Relaxed structures: I-42d SiO2(101) on P-3m1 Ba5Ta4O15(0001)

4 cells of SiO2(101) on 3 of Ba5Ta4O15(0001), with [1-1-1] along [1-100]; the film is strained by +2.4% and −1.3% in the plane and +0.2% along its normal. The learned potential PET-MAD placed the film on the substrate, for up to three pairs of terminations. DFT then relaxed up to 6 Å on each side of the interface, with the rest of the substrate held and the rest of the film rigid, and the same atoms of each slab alone.

The interface (30 Ba, 170 O, 40 Si and 24 Ta atoms), relaxed in r2SCAN+rVV10:
264
Lattice="0 10.0095 0 -8.6685 -5.0047 0 0 0 60.48" pbc="T T F"
Ba -8.667 -1.664 7.299
Ba -2.888 -1.664 7.299
Ba -5.778 3.341 7.299
O -7.263 -4.183 7.611
O -5.778 -1.631 7.617
O -7.197 0.809 7.615
O -4.373 0.821 7.611
O -1.418 0.809 7.615
O -8.667 3.374 7.617
O -2.888 3.374 7.617
O -4.308 5.813 7.615
O -1.484 5.826 7.611
Ta -5.781 0.002 8.461
Ta -0.002 0.002 8.461
Ta -2.891 5.006 8.461
Ba -5.78 -3.336 9.628
Ba -2.891 1.669 9.628
Ba -0.002 6.674 9.628
O -7.253 -0.853 9.931
O -4.303 -0.851 9.929
O -5.78 1.703 9.931
O -0.001 1.703 9.931
O -7.193 4.154 9.929
O -4.363 4.152 9.931
O -1.414 4.154 9.929
O -2.891 6.708 9.931
O -1.474 9.156 9.931
Ta -2.889 -1.667 10.975
Ta -5.779 3.337 10.975
Ta 0 3.337 10.975
O -7.224 -2.502 12.199
O -4.334 -2.502 12.199
Ba -5.779 0 12.199
O -2.889 0 12.199
Ba 0 0 12.199
O -7.224 2.502 12.199
O -4.334 2.502 12.199
O -1.445 2.502 12.199
O -5.779 5.005 12.199
Ba -2.889 5.005 12.199
O 0 5.005 12.199
O -1.445 7.507 12.199
Ta -5.779 -3.337 13.423
Ta -2.889 1.668 13.423
Ta 0 6.673 13.423
O -7.21 -4.162 14.452
O -5.779 -1.685 14.452
O -7.238 0.842 14.452
O -4.32 0.842 14.452
O -1.459 0.842 14.452
O -2.889 3.32 14.452
O -4.348 5.847 14.452
O -1.431 5.847 14.452
O 0 8.325 14.452
Ba -2.889 -1.668 14.697
Ba -5.779 3.337 14.697
Ba 0 3.337 14.697
Ta -5.779 0 15.9
Ta 0 0 15.9
Ta -2.889 5.005 15.9
O -7.203 -0.822 16.757
O -4.355 -0.822 16.757
O -1.424 -0.822 16.757
O -5.779 1.644 16.757
O 0 1.644 16.757
O -7.245 4.183 16.757
O -4.313 4.183 16.757
O -1.466 4.183 16.757
O -2.889 6.649 16.757
Ba -5.779 -3.337 17.286
Ba -2.889 1.668 17.286
Ba 0 6.673 17.286
Ba -2.889 -1.668 18.895
Ba -5.779 3.337 18.895
Ba 0 3.337 18.895
O -7.245 -4.183 19.424
O -5.779 -1.644 19.424
O -7.203 0.822 19.424
O -4.355 0.822 19.424
O -1.424 0.822 19.424
O -2.889 3.361 19.424
O -4.313 5.827 19.424
O -1.466 5.827 19.424
O 0 8.365 19.424
Ta -5.779 0 20.28
Ta 0 0 20.28
Ta -2.889 5.005 20.28
Ba -5.779 -3.337 21.484
Ba -2.889 1.668 21.484
Ba 0 6.673 21.484
O -7.238 -0.842 21.729
O -4.32 -0.842 21.729
O -1.459 -0.842 21.729
O -5.779 1.684 21.729
O 0 1.685 21.729
O -7.21 4.162 21.729
O -4.348 4.163 21.729
O -1.431 4.162 21.729
O -2.889 6.689 21.729
Ta -2.889 -1.668 22.758
Ta -5.779 3.337 22.758
Ta 0 3.337 22.758
O -7.224 -2.502 23.982
O -4.334 -2.502 23.982
Ba -5.779 0 23.982
O -2.889 0 23.982
Ba 0 0 23.982
O -7.224 2.502 23.982
O -4.334 2.502 23.982
O -1.445 2.502 23.982
O -5.779 5.005 23.982
Ba -2.889 5.005 23.982
O 0 5.005 23.982
O -1.445 7.507 23.982
Ta -5.779 -3.333 25.213
Ta -8.666 1.669 25.21
Ta -2.885 1.665 25.194
O -5.837 -1.687 26.246
O -7.216 0.881 26.236
O -2.925 3.307 26.238
O -7.192 5.811 26.224
O -4.341 5.889 26.242
O -0.038 8.309 26.243
O -4.262 0.809 26.265
O -1.438 0.908 26.251
O -1.399 5.811 26.25
Ba -5.777 3.323 26.531
Ba -8.655 -1.656 26.564
Ba -2.902 -1.673 26.564
Ta -8.631 -4.972 27.696
Ta -5.818 -0.018 27.735
Ta -2.873 4.989 27.698
O -1.469 -0.648 28.529
O -7.322 4.065 28.549
O -4.365 4.298 28.529
O -8.455 -3.374 28.582
O -4.513 -1.002 28.59
O -7.326 -0.571 28.613
O -5.557 1.61 28.568
O -1.59 4.011 28.582
O -2.75 6.605 28.576
Ba -2.896 1.648 28.81
Ba -0.063 6.806 29.01
Ba -5.684 6.534 29.116
O -0.435 7.652 31.557
O -5.143 5.635 31.661
Si -4.952 4.923 32.984
Si -0.444 7.264 33.019
O -5.965 3.663 33.408
O -3.461 4.219 33.423
O -7.7 1.538 33.626
O -1.584 6.188 33.57
Si -6.422 2.332 34.082
Si -2.177 4.84 34.078
O -0.583 8.458 34.222
O -5.096 5.921 34.342
O -5.232 1.339 34.518
O -1.073 3.75 34.53
Si -0.199 8.428 35.75
O -7.352 -1.867 35.833
O -7.127 3.053 35.768
O -2.87 5.53 35.774
Si -4.588 5.935 35.823
O -2.986 0.595 35.855
Si -4.557 0.962 35.936
Si -0.271 3.451 35.91
O -0.494 -0.201 36.525
O -4.849 -2.665 36.551
O -0.992 7.32 36.629
O -5.439 -0.172 36.655
O -1.066 2.292 36.685
Si -6.084 -1.633 36.833
Si -1.715 0.835 36.844
O -4.734 2.321 36.815
O -5.306 4.838 36.766
O -0.453 4.815 36.773
Si -5.929 3.379 36.939
Si -1.634 5.883 36.91
O -6.664 -1.765 38.346
O -2.33 0.738 38.346
O -6.664 3.24 38.346
O -2.33 5.742 38.346
Si -6.181 -1.594 39.874
Si -1.847 0.909 39.874
Si -6.181 3.411 39.874
Si -1.847 5.913 39.874
O -4.59 -1.86 39.97
O -0.256 0.643 39.97
O -4.59 3.145 39.97
O -0.256 5.647 39.97
O -6.438 -0.087 40.38
O -2.103 2.415 40.38
O -6.438 4.918 40.38
O -2.103 7.42 40.38
O -7.05 -2.605 40.788
O -2.716 -0.102 40.788
O -7.05 2.4 40.788
O -2.716 4.902 40.788
Si -7.614 -4.116 40.884
Si -3.28 -1.613 40.884
Si -7.614 0.889 40.884
Si -3.28 3.392 40.884
O -8.006 -4.446 42.412
O -3.671 -1.944 42.412
O -8.006 0.558 42.412
O -3.671 3.061 42.412
Si -7.522 -4.275 43.94
Si -3.188 -1.773 43.94
Si -7.522 0.729 43.94
Si -3.188 3.232 43.94
O -5.932 0.463 44.036
O -1.597 2.966 44.036
O -5.932 5.468 44.036
O -1.597 7.971 44.036
O -7.779 -2.769 44.446
O -3.445 -0.266 44.446
O -7.779 2.236 44.446
O -3.445 4.739 44.446
O -8.392 -0.282 44.854
O -4.057 2.221 44.854
O -8.392 4.723 44.854
O -4.057 7.226 44.854
Si -4.621 0.71 44.95
Si -0.287 3.212 44.95
Si -4.621 5.715 44.95
Si -0.287 8.217 44.95
O -5.013 0.379 46.478
O -0.678 2.882 46.478
O -5.013 5.384 46.478
O -0.678 7.886 46.478
Si -4.475 5.924 47.89
Si -0.141 8.427 47.89
O -7.311 -1.734 48.016
O -2.976 0.768 48.016
Si -4.577 0.85 47.972
Si -0.243 3.353 47.972
O -4.798 -2.543 48.085
O -0.464 -0.041 48.085
O -7.245 3.249 48.124
O -2.911 5.751 48.124
O -4.855 2.404 48.306
O -0.521 4.906 48.306
Si -5.938 -1.674 48.859
Si -1.604 0.828 48.859
O -5.375 -0.163 48.976
O -1.041 2.34 48.976
Si -5.913 3.352 49.067
O -5.335 5.027 49.055
Si -1.578 5.855 49.067
O -1.001 7.529 49.055
O -6.243 -2.51 50.229
O -1.909 -0.008 50.229
O -6.064 2.926 50.584
O -1.73 5.429 50.584
Si -5.426 6.178 50.734
Si -1.091 8.681 50.734
O -8.26 4.137 50.851
O -3.926 6.639 50.851
O -6.136 5.217 51.739
O -1.801 7.72 51.739
Si -6.905 3.75 51.784
Si -2.57 6.252 51.784
O -7.238 3.118 53.135
O -2.904 5.621 53.135

The strained slab of I-42d SiO2(101) alone (80 O and 40 Si atoms), relaxed in r2SCAN+rVV10:
120
Lattice="0 10.0095 0 -8.6685 -5.0047 0 0 0 35.84" pbc="T T F"
O -4.934 5.405 7.14
O -0.57 7.937 7.154
Si -4.896 4.85 8.538
Si -0.545 7.352 8.539
O -1.632 6.149 9.002
O -7.788 1.594 9.127
O -5.971 3.672 9.065
O -3.45 4.081 9.094
Si -2.123 4.777 9.521
Si -6.489 2.317 9.62
O -5.036 5.928 9.85
O -0.726 8.411 9.864
O -0.991 3.757 10.04
O -5.343 1.279 10.082
Si -4.574 5.934 11.346
O -7.36 -1.879 11.412
O -3.027 0.606 11.419
O -7.198 3.046 11.355
O -2.882 5.578 11.368
Si -0.251 8.42 11.354
Si -4.604 0.96 11.482
Si -0.273 3.456 11.459
O -4.867 -2.673 12.096
O -0.523 -0.185 12.101
O -5.448 -0.174 12.249
O -1.111 2.311 12.215
O -4.783 2.333 12.336
O -5.356 4.848 12.271
O -0.475 4.826 12.306
O -0.999 7.338 12.299
Si -6.086 -1.642 12.397
Si -1.748 0.848 12.395
Si -5.974 3.394 12.477
Si -1.66 5.892 12.469
O -6.668 -1.77 13.913
O -2.333 0.732 13.913
O -6.668 3.235 13.913
O -2.333 5.737 13.913
Si -6.184 -1.599 15.441
Si -1.85 0.903 15.441
Si -6.184 3.406 15.441
Si -1.85 5.908 15.441
O -4.594 -1.865 15.537
O -0.26 0.638 15.537
O -4.594 3.14 15.537
O -0.26 5.642 15.537
O -6.441 -0.092 15.947
O -2.107 2.41 15.947
O -6.441 4.912 15.947
O -2.107 7.415 15.947
O -7.053 -2.61 16.355
O -2.719 -0.108 16.355
O -7.053 2.395 16.355
O -2.719 4.897 16.355
Si -7.617 -4.121 16.451
Si -3.283 -1.619 16.451
Si -7.617 0.884 16.451
Si -3.283 3.386 16.451
O -8.009 -4.452 17.979
O -3.675 -1.949 17.979
O -8.009 0.553 17.979
O -3.675 3.056 17.979
Si -7.526 -4.28 19.507
Si -3.192 -1.778 19.507
Si -7.526 0.724 19.507
Si -3.192 3.227 19.507
O -5.935 0.458 19.603
O -1.601 2.961 19.603
O -5.935 5.463 19.603
O -1.601 7.965 19.603
O -7.782 -2.774 20.013
O -3.448 -0.271 20.013
O -7.782 2.231 20.013
O -3.448 4.733 20.013
O -8.395 -0.287 20.421
O -4.061 2.216 20.421
O -8.395 4.718 20.421
O -4.061 7.22 20.421
Si -4.624 0.705 20.517
Si -0.29 3.207 20.517
Si -4.624 5.71 20.517
Si -0.29 8.212 20.517
O -5.016 0.374 22.045
O -0.682 2.876 22.045
O -5.016 5.379 22.045
O -0.682 7.881 22.045
Si -4.58 0.845 23.539
Si -0.246 3.348 23.539
Si -4.478 5.919 23.457
Si -0.144 8.422 23.457
O -7.314 -1.739 23.583
O -2.979 0.763 23.583
O -4.801 -2.548 23.652
O -0.467 -0.046 23.652
O -7.249 3.244 23.691
O -2.914 5.746 23.691
O -4.859 2.399 23.873
O -0.524 4.901 23.873
Si -5.941 -1.68 24.425
Si -1.607 0.823 24.425
O -5.378 -0.168 24.543
O -1.044 2.335 24.543
Si -5.916 3.347 24.634
O -5.338 5.021 24.622
Si -1.582 5.85 24.634
O -1.004 7.524 24.622
O -6.247 -2.515 25.796
O -1.912 -0.013 25.796
O -6.068 2.921 26.151
O -1.734 5.423 26.151
Si -5.429 6.173 26.301
Si -1.095 8.675 26.301
O -8.263 4.132 26.418
O -3.929 6.634 26.418
O -6.139 5.212 27.306
O -1.805 7.714 27.306
Si -6.908 3.745 27.351
Si -2.574 6.247 27.351
O -7.242 3.113 28.702
O -2.908 5.615 28.702

The interface (30 Ba, 170 O, 40 Si and 24 Ta atoms), relaxed in r2SCAN+rVV10:
264
Lattice="0 10.0095 0 -8.6685 -5.0047 0 0 0 57.6" pbc="T T F"
Ba -8.667 -1.664 6.583
Ba -2.888 -1.664 6.583
Ba -5.778 3.341 6.583
O -7.263 -4.183 6.895
O -5.778 -1.631 6.901
O -7.197 0.809 6.899
O -4.373 0.821 6.895
O -1.418 0.809 6.899
O -8.667 3.374 6.901
O -2.888 3.374 6.901
O -4.308 5.813 6.899
O -1.484 5.826 6.895
Ta -5.781 0.002 7.744
Ta -0.002 0.002 7.744
Ta -2.891 5.006 7.744
Ba -5.78 -3.336 8.912
Ba -2.891 1.669 8.912
Ba -0.002 6.674 8.912
O -7.253 -0.853 9.214
O -4.303 -0.851 9.212
O -5.78 1.703 9.215
O -0.001 1.703 9.215
O -7.193 4.154 9.212
O -4.363 4.152 9.214
O -1.414 4.154 9.212
O -2.891 6.708 9.215
O -1.474 9.156 9.214
Ta -2.889 -1.667 10.258
Ta -5.779 3.337 10.258
Ta 0 3.337 10.258
O -7.224 -2.502 11.483
O -4.334 -2.502 11.483
Ba -5.779 0 11.483
O -2.889 0 11.483
Ba 0 0 11.483
O -7.224 2.502 11.483
O -4.334 2.502 11.483
O -1.445 2.502 11.483
O -5.779 5.005 11.483
Ba -2.889 5.005 11.483
O 0 5.005 11.483
O -1.445 7.507 11.483
Ta -5.779 -3.337 12.706
Ta -2.889 1.668 12.706
Ta 0 6.673 12.706
O -7.21 -4.162 13.735
O -5.779 -1.685 13.735
O -7.238 0.842 13.735
O -4.32 0.842 13.735
O -1.459 0.842 13.735
O -2.889 3.32 13.735
O -4.348 5.847 13.735
O -1.431 5.847 13.735
O 0 8.325 13.735
Ba -2.889 -1.668 13.98
Ba -5.779 3.337 13.98
Ba 0 3.337 13.98
Ta -5.779 0 15.184
Ta 0 0 15.184
Ta -2.889 5.005 15.184
O -7.203 -0.822 16.04
O -4.355 -0.822 16.04
O -1.424 -0.822 16.04
O -5.779 1.644 16.04
O 0 1.644 16.04
O -7.245 4.183 16.04
O -4.313 4.183 16.04
O -1.466 4.183 16.04
O -2.889 6.649 16.04
Ba -5.779 -3.337 16.569
Ba -2.889 1.668 16.569
Ba 0 6.673 16.569
Ba -2.889 -1.668 18.178
Ba -5.779 3.337 18.178
Ba 0 3.337 18.178
O -7.245 -4.183 18.708
O -5.779 -1.644 18.708
O -7.203 0.822 18.708
O -4.355 0.822 18.708
O -1.424 0.822 18.708
O -2.889 3.361 18.708
O -4.313 5.827 18.708
O -1.466 5.827 18.708
O 0 8.365 18.708
Ta -5.779 0 19.564
Ta 0 0 19.564
Ta -2.889 5.005 19.564
Ba -5.779 -3.337 20.768
Ba -2.889 1.668 20.768
Ba 0 6.673 20.768
O -7.238 -0.842 21.013
O -4.32 -0.842 21.013
O -1.459 -0.842 21.013
O -5.779 1.684 21.013
O 0 1.685 21.013
O -7.21 4.162 21.013
O -4.348 4.163 21.013
O -1.431 4.162 21.013
O -2.889 6.689 21.013
Ta -2.889 -1.668 22.041
Ta -5.779 3.337 22.041
Ta 0 3.337 22.041
O -7.224 -2.502 23.265
O -4.334 -2.502 23.265
Ba -5.779 0 23.265
O -2.889 0 23.265
Ba 0 0 23.265
O -7.224 2.502 23.265
O -4.334 2.502 23.265
O -1.445 2.502 23.265
O -5.779 5.005 23.265
Ba -2.889 5.005 23.265
O 0 5.005 23.265
O -1.445 7.507 23.265
Ta -8.666 1.674 24.493
Ta -2.886 1.671 24.493
Ta -5.773 6.674 24.47
O -5.781 -1.699 25.518
O -4.295 0.805 25.522
O -7.238 0.873 25.518
O -1.443 0.867 25.521
O -2.918 3.307 25.517
O -1.427 5.844 25.512
O -4.335 5.898 25.525
O -0.033 8.328 25.529
O -7.162 5.842 25.551
Ba -2.87 -1.654 25.846
Ba -5.784 3.332 25.832
Ba -0.003 3.335 25.807
Ta -5.738 -0.012 26.974
Ta -0.035 -0.015 27.008
Ta -2.87 5.051 26.977
O -8.523 -3.38 27.85
O -7.214 -0.769 27.774
O -5.682 1.612 27.831
O -1.514 4.124 27.8
O -4.349 4.311 27.796
O -4.444 -0.949 27.884
O -1.49 -0.674 27.898
O -7.326 4.104 27.859
O -2.798 6.645 27.894
Ba -5.81 -3.351 28.078
Ba -8.558 1.557 28.334
Ba -2.922 1.832 28.34
O -8.011 0.857 30.675
O -3.128 2.791 30.662
Si -3.836 2.722 32.026
Si -8.219 -4.637 32.086
Si -8.404 0.353 32.073
O -4.715 1.352 32.244
O -0.373 3.86 32.229
O -8.574 3.812 32.3
O -4.208 6.38 32.359
Si -3.912 -2.11 32.54
O -4.966 3.869 32.452
O -5.139 -1.168 32.641
O -0.701 1.294 32.691
O -6.763 5.772 32.676
O -0.888 6.326 32.805
O -2.465 8.422 32.774
Si -5.257 5.287 33.048
Si -0.924 7.87 33.127
O -7.142 0.428 33.171
Si -5.554 0.383 33.158
Si -1.136 2.817 33.159
O -2.74 2.858 33.27
O -5.024 5.508 34.633
O -4.981 0.474 34.67
O -0.58 3.001 34.679
O -0.686 8.143 34.69
Si -5.388 0.218 36.201
Si -1.046 2.725 36.185
Si -5.39 5.226 36.19
Si -1.053 7.738 36.205
O -5.931 -1.299 36.312
O -1.611 1.214 36.311
O -5.952 3.717 36.296
O -1.622 6.23 36.293
O -6.564 1.201 36.705
O -2.23 3.703 36.705
O -6.564 6.206 36.705
O -2.23 8.708 36.705
O -8.411 -2.03 37.113
O -4.077 0.473 37.113
O -8.411 2.975 37.113
O -4.077 5.477 37.113
Si -6.821 -2.297 37.209
Si -2.487 0.205 37.209
Si -6.821 2.708 37.209
Si -2.487 5.21 37.209
O -6.339 -2.123 38.737
O -2.005 0.379 38.737
O -6.339 2.882 38.737
O -2.005 5.384 38.737
Si -6.729 -2.456 40.265
Si -2.394 0.046 40.265
Si -6.729 2.549 40.265
Si -2.394 5.051 40.265
O -7.294 -3.967 40.362
O -2.959 -1.464 40.362
O -7.294 1.038 40.362
O -2.959 3.54 40.362
O -7.905 -1.481 40.771
O -3.571 1.022 40.771
O -7.905 3.524 40.771
O -3.571 6.027 40.771
O -5.418 -2.209 41.179
O -1.084 0.293 41.179
O -5.418 2.796 41.179
O -1.084 5.298 41.179
Si -8.162 0.026 41.275
Si -3.828 2.529 41.275
Si -8.162 5.031 41.275
Si -3.828 7.534 41.275
O -7.68 0.2 42.803
O -3.346 2.703 42.803
O -7.68 5.205 42.803
O -3.346 7.707 42.803
Si -8.07 -0.133 44.332
Si -3.736 2.369 44.332
Si -8.07 4.872 44.332
Si -3.736 7.374 44.332
O -8.635 -1.643 44.428
O -4.301 0.859 44.428
O -8.635 3.361 44.428
O -4.301 5.864 44.428
O -4.912 -1.66 44.837
O -0.578 0.843 44.837
O -4.912 3.345 44.837
O -0.578 5.847 44.837
O -6.76 0.114 45.245
O -2.425 2.617 45.245
O -6.76 5.119 45.245
O -2.425 7.621 45.245
Si -5.169 -0.153 45.341
Si -0.835 2.349 45.341
Si -5.169 4.852 45.341
Si -0.835 7.354 45.341
O -4.698 0.006 46.893
O -0.364 2.509 46.893
O -4.74 5.091 46.878
O -0.405 7.593 46.878
Si -5.235 -0.072 48.408
Si -0.901 2.43 48.408
Si -5.102 4.719 48.409
Si -0.768 7.221 48.409
O -5.794 3.29 48.479
O -1.459 5.793 48.479
O -5.617 -1.658 48.693
O -1.283 0.844 48.693
O -6.449 0.829 48.796
O -2.115 3.332 48.796
O -6.358 5.78 48.843
O -2.024 8.283 48.843
Si -6.724 -2.729 48.944
Si -2.39 -0.226 48.944
O -8.197 -2.32 49.3
O -3.863 0.182 49.3
O -8.215 2.603 49.349
O -3.881 5.106 49.349
Si -6.6 2.322 49.584
Si -2.265 4.825 49.584
O -6.022 2.361 51.005
O -1.688 4.863 51.005

The strained slab of I-42d SiO2(101) alone (80 O and 40 Si atoms), relaxed in r2SCAN+rVV10:
120
Lattice="0 10.0095 0 -8.6685 -5.0047 0 0 0 33.6" pbc="T T F"
O -7.609 0.736 6.648
O -3.274 3.238 6.648
Si -8.177 0.367 8.009
Si -3.843 2.869 8.009
O -4.543 1.39 8.264
O -8.58 3.886 8.345
O -0.208 3.892 8.264
O -4.245 6.388 8.345
Si -8.247 -4.612 8.563
Si -3.913 -2.109 8.563
O -5.082 -1.111 8.681
O -0.748 1.392 8.681
O -5.077 3.838 8.668
O -0.743 6.34 8.668
O -6.77 5.842 8.796
O -2.436 8.344 8.796
Si -5.226 5.317 9.127
Si -0.892 7.819 9.127
Si -5.449 0.472 9.173
Si -1.115 2.975 9.173
O -7.039 0.53 9.258
O -2.704 3.033 9.258
O -4.874 0.546 10.698
O -0.539 3.049 10.698
O -4.964 5.635 10.686
O -0.63 8.137 10.686
Si -5.32 0.291 12.214
Si -0.986 2.794 12.214
Si -5.326 5.298 12.231
Si -0.992 7.8 12.231
O -5.871 -1.227 12.335
O -1.536 1.276 12.335
O -5.897 3.793 12.315
O -1.562 6.295 12.315
O -6.5 -3.733 12.73
O -2.166 -1.231 12.73
O -6.5 1.271 12.73
O -2.166 3.774 12.73
O -8.348 -1.959 13.138
O -4.014 0.543 13.138
O -8.348 3.046 13.138
O -4.014 5.548 13.138
Si -6.758 -2.226 13.234
Si -2.423 0.276 13.234
Si -6.758 2.778 13.234
Si -2.423 5.281 13.234
O -6.275 -2.053 14.762
O -1.941 0.45 14.762
O -6.275 2.952 14.762
O -1.941 5.455 14.762
Si -6.665 -2.386 16.29
Si -2.331 0.117 16.29
Si -6.665 2.619 16.29
Si -2.331 5.122 16.29
O -7.23 -3.896 16.387
O -2.896 -1.394 16.387
O -7.23 1.109 16.387
O -2.896 3.611 16.387
O -7.842 -1.41 16.796
O -3.507 1.092 16.796
O -7.842 3.595 16.796
O -3.507 6.097 16.796
O -5.355 -2.139 17.204
O -1.021 0.364 17.204
O -5.355 2.866 17.204
O -1.021 5.369 17.204
Si -8.099 0.097 17.3
Si -3.765 2.599 17.3
Si -8.099 5.102 17.3
Si -3.765 7.604 17.3
O -7.617 0.271 18.829
O -3.282 2.773 18.829
O -7.617 5.275 18.829
O -3.282 7.778 18.829
Si -8.007 -0.062 20.357
Si -3.672 2.44 20.357
Si -8.007 4.942 20.357
Si -3.672 7.445 20.357
O -8.572 -1.573 20.453
O -4.237 0.929 20.453
O -8.572 3.432 20.453
O -4.237 5.934 20.453
O -4.849 -1.589 20.863
O -0.514 0.913 20.863
O -4.849 3.416 20.863
O -0.514 5.918 20.863
O -6.696 0.185 21.271
O -2.362 2.687 21.271
O -6.696 5.189 21.271
O -2.362 7.692 21.271
Si -5.106 -0.082 21.366
Si -0.772 2.42 21.366
Si -5.106 4.922 21.366
Si -0.772 7.425 21.366
O -4.635 0.077 22.918
O -0.3 2.579 22.918
O -4.676 5.162 22.903
O -0.342 7.664 22.903
Si -5.172 -0.001 24.433
Si -0.838 2.501 24.433
Si -5.039 4.789 24.434
Si -0.705 7.292 24.434
O -5.73 3.361 24.504
O -1.396 5.863 24.504
O -5.553 -1.588 24.718
O -1.219 0.915 24.718
O -6.386 0.9 24.821
O -2.051 3.402 24.821
O -6.295 5.851 24.869
O -1.96 8.353 24.869
Si -6.66 -2.658 24.969
Si -2.326 -0.156 24.969
O -8.133 -2.25 25.325
O -3.799 0.253 25.325
O -8.152 2.674 25.374
O -3.817 5.176 25.374
Si -6.536 2.393 25.609
Si -2.202 4.895 25.609
O -5.958 2.432 27.03
O -1.624 4.934 27.03
